Relaxed structures: P63/mmc Nd(0001) on R3m InGaZnO4(11-20)

12 cells of Nd(0001) on 3 of InGaZnO4(11-20), with [1-210] along [4-40-1]; the film is strained by +3.8% and +0.4% in the plane and −2.6% along its normal. The learned potential PET-MAD placed the film on the substrate, for up to three pairs of terminations. DFT then relaxed up to 6 Å on each side of the interface, with the rest of the substrate held and the rest of the film rigid, and the same atoms of each slab alone.

The strained slab of P63/mmc Nd(0001) alone (Nd48), relaxed in r2SCAN+rVV10:
48
Lattice="7.6439 8.5737 0 -9.5549 8.5737 0 0 0 22.4" pbc="T T F"
Nd -2.361 14.73 6.934
Nd 0.995 3.998 7.015
Nd -2.656 4.726 6.957
Nd 3.55 6.878 6.984
Nd -0.122 7.604 6.964
Nd -3.793 8.299 6.973
Nd -7.443 9.013 6.997
Nd 6.071 9.747 6.976
Nd 2.403 10.456 6.993
Nd -1.227 11.157 6.997
Nd -4.897 11.903 6.987
Nd 1.316 14.044 6.995
Nd -1.11 3.31 9.777
Nd 1.449 6.176 9.767
Nd -2.215 6.891 9.765
Nd -5.876 7.604 9.783
Nd 3.993 9.032 9.776
Nd 0.328 9.74 9.787
Nd -3.331 10.462 9.762
Nd -6.984 11.178 9.793
Nd 2.883 12.603 9.765
Nd -0.779 13.324 9.767
Nd -4.447 14.034 9.774
Nd -1.892 16.898 9.754
Nd 0.801 1.605 12.792
Nd 3.349 4.463 12.792
Nd -0.314 5.177 12.792
Nd -3.976 5.891 12.792
Nd 5.897 7.32 12.792
Nd 2.234 8.035 12.792
Nd -1.428 8.749 12.792
Nd -5.091 9.464 12.792
Nd 4.782 10.893 12.792
Nd 1.12 11.607 12.792
Nd -2.543 12.322 12.792
Nd 0.005 15.18 12.792
Nd -0.737 3 15.544
Nd 1.811 5.858 15.544
Nd -1.851 6.572 15.544
Nd -5.514 7.287 15.544
Nd 4.359 8.716 15.544
Nd 0.697 9.43 15.544
Nd -2.966 10.145 15.544
Nd -6.629 10.859 15.544
Nd 3.245 12.288 15.544
Nd -0.418 13.003 15.544
Nd -4.081 13.717 15.544
Nd -1.533 16.575 15.544
